Relaxed structures: I41md NbP(001) on Fm-3m TiN(100)

4 cells of NbP(001) on 5 of TiN(100), with [100] along [01-3]; the film is strained by +0.4% and +0.4% in the plane and −0.2% along its normal. The learned potential PET-MAD placed the film on the substrate, for up to three pairs of terminations. DFT then relaxed up to 6 Å on each side of the interface, with the rest of the substrate held and the rest of the film rigid, and the same atoms of each slab alone.

The interface (30 N, 20 Nb, 20 P and 30 Ti atoms), relaxed in r2SCAN+rVV10:
100
Lattice="2.9929 5.9858 0 -5.9858 2.9929 0 0 0 38.4" pbc="T T F"
N -5.984 2.993 6.673
N -2.991 2.993 6.673
N 0.001 2.993 6.673
N -2.991 5.985 6.673
N 0.001 5.985 6.673
Ti -1.496 1.494 6.855
Ti -4.489 4.487 6.855
Ti -1.496 4.487 6.855
Ti 1.497 4.487 6.855
Ti -1.496 7.48 6.855
N -1.497 1.495 8.836
N -4.49 4.488 8.836
N -1.497 4.488 8.836
N 1.496 4.488 8.836
N -1.497 7.481 8.836
Ti -2.995 2.991 8.856
Ti -0.002 2.991 8.856
Ti -2.995 5.984 8.856
Ti -0.002 5.984 8.856
Ti 2.991 5.984 8.856
Ti -1.499 1.496 10.936
Ti -4.492 4.489 10.936
Ti -1.499 4.489 10.936
Ti 1.494 4.489 10.936
Ti -1.499 7.482 10.936
N -2.993 2.992 10.966
N 0 2.992 10.966
N -2.993 5.984 10.966
N 0 5.985 10.966
N 2.992 5.984 10.966
N -1.498 4.489 13.019
N -1.492 1.496 13.067
Ti -2.996 2.986 13.07
Ti 0.004 2.993 13.065
N -4.49 4.486 13.069
N 1.494 4.492 13.069
Ti -3 5.984 13.065
Ti 0 5.991 13.07
Ti 2.992 5.985 13.063
N -1.503 7.482 13.067
Ti -1.498 4.488 15.102
Ti -1.459 1.484 15.202
N -2.994 2.982 15.155
N 0.011 2.992 15.162
Ti -4.505 4.453 15.206
Ti 1.509 4.525 15.206
N -3.007 5.986 15.162
N -0.002 5.996 15.154
Ti -1.537 7.494 15.202
N 2.991 5.985 15.259
N -1.498 4.489 17.13
Ti -2.879 2.966 17.182
Ti 0.03 3.103 17.208
Ti -3.025 5.875 17.207
Ti -0.117 6.011 17.18
Ti -0.001 0.001 17.421
N -1.45 1.563 17.385
N -4.426 4.434 17.396
N 1.431 4.546 17.395
N -1.545 7.415 17.384
Nb -0.853 2.192 19.579
Nb -3.783 3.837 19.574
Nb 0.796 5.147 19.572
Nb -2.136 6.791 19.577
P -5.984 2.995 20.435
P -1.494 4.492 20.431
P -2.991 1.499 20.485
P 1.498 2.996 20.459
Nb -1.486 0.748 22.372
Nb -4.495 2.251 22.372
Nb -0.005 3.745 22.363
Nb -2.983 5.241 22.363
P -2.242 2.992 23.312
P -5.228 4.494 23.311
P 2.241 4.491 23.311
P -0.746 5.993 23.312
Nb -2.99 1.5 25.213
Nb -5.983 2.996 25.213
Nb -1.494 4.492 25.213
Nb -4.487 5.989 25.213
P -0.745 2.249 26.151
P -3.738 3.746 26.151
P 0.751 5.242 26.151
P -2.241 6.739 26.151
Nb -2.242 2.993 28.039
Nb -5.235 4.49 28.039
Nb -0.746 5.986 28.039
Nb -3.738 7.483 28.039
P -1.495 0.748 28.999
P -4.488 2.244 28.999
P 0.002 3.741 28.999
P -2.991 5.237 28.999
Nb -0.746 2.247 30.935
Nb -3.739 3.743 30.935
Nb 0.751 5.24 30.935
Nb -2.242 6.736 30.935
P -0.001 0.003 31.808
P -2.994 1.499 31.808
P 1.496 2.995 31.808
P -1.497 4.492 31.808

The strained slab of I41md NbP(001) alone (20 Nb and 20 P atoms), relaxed in r2SCAN+rVV10:
40
Lattice="2.9929 5.9858 0 -5.9858 2.9929 0 0 0 25.6" pbc="T T F"
Nb -0.745 2.248 6.674
Nb -3.738 3.744 6.674
Nb 0.752 5.241 6.674
Nb -2.241 6.737 6.674
P -2.989 1.5 7.459
P -5.982 2.996 7.459
P -1.493 4.492 7.459
P -4.486 5.989 7.459
Nb -1.493 0.751 9.383
Nb -4.486 2.247 9.383
Nb 0.003 3.744 9.383
Nb -2.99 5.24 9.383
P -2.241 2.996 10.333
P -5.234 4.492 10.333
P -0.745 5.989 10.333
P -3.738 7.485 10.333
Nb -2.99 1.5 12.231
Nb -5.982 2.996 12.231
Nb -1.493 4.492 12.231
Nb -4.486 5.989 12.231
P -0.744 2.249 13.169
P -3.737 3.746 13.169
P 0.752 5.242 13.169
P -2.241 6.739 13.169
Nb -2.241 2.993 15.056
Nb -5.234 4.49 15.056
Nb -0.745 5.986 15.056
Nb -3.738 7.483 15.056
P -1.494 0.748 16.016
P -4.487 2.244 16.016
P 0.003 3.741 16.016
P -2.99 5.237 16.016
Nb -0.745 2.247 17.952
Nb -3.738 3.743 17.952
Nb 0.751 5.24 17.952
Nb -2.242 6.736 17.952
P 0 0.003 18.825
P -2.993 1.499 18.825
P 1.497 2.995 18.825
P -1.496 4.492 18.825
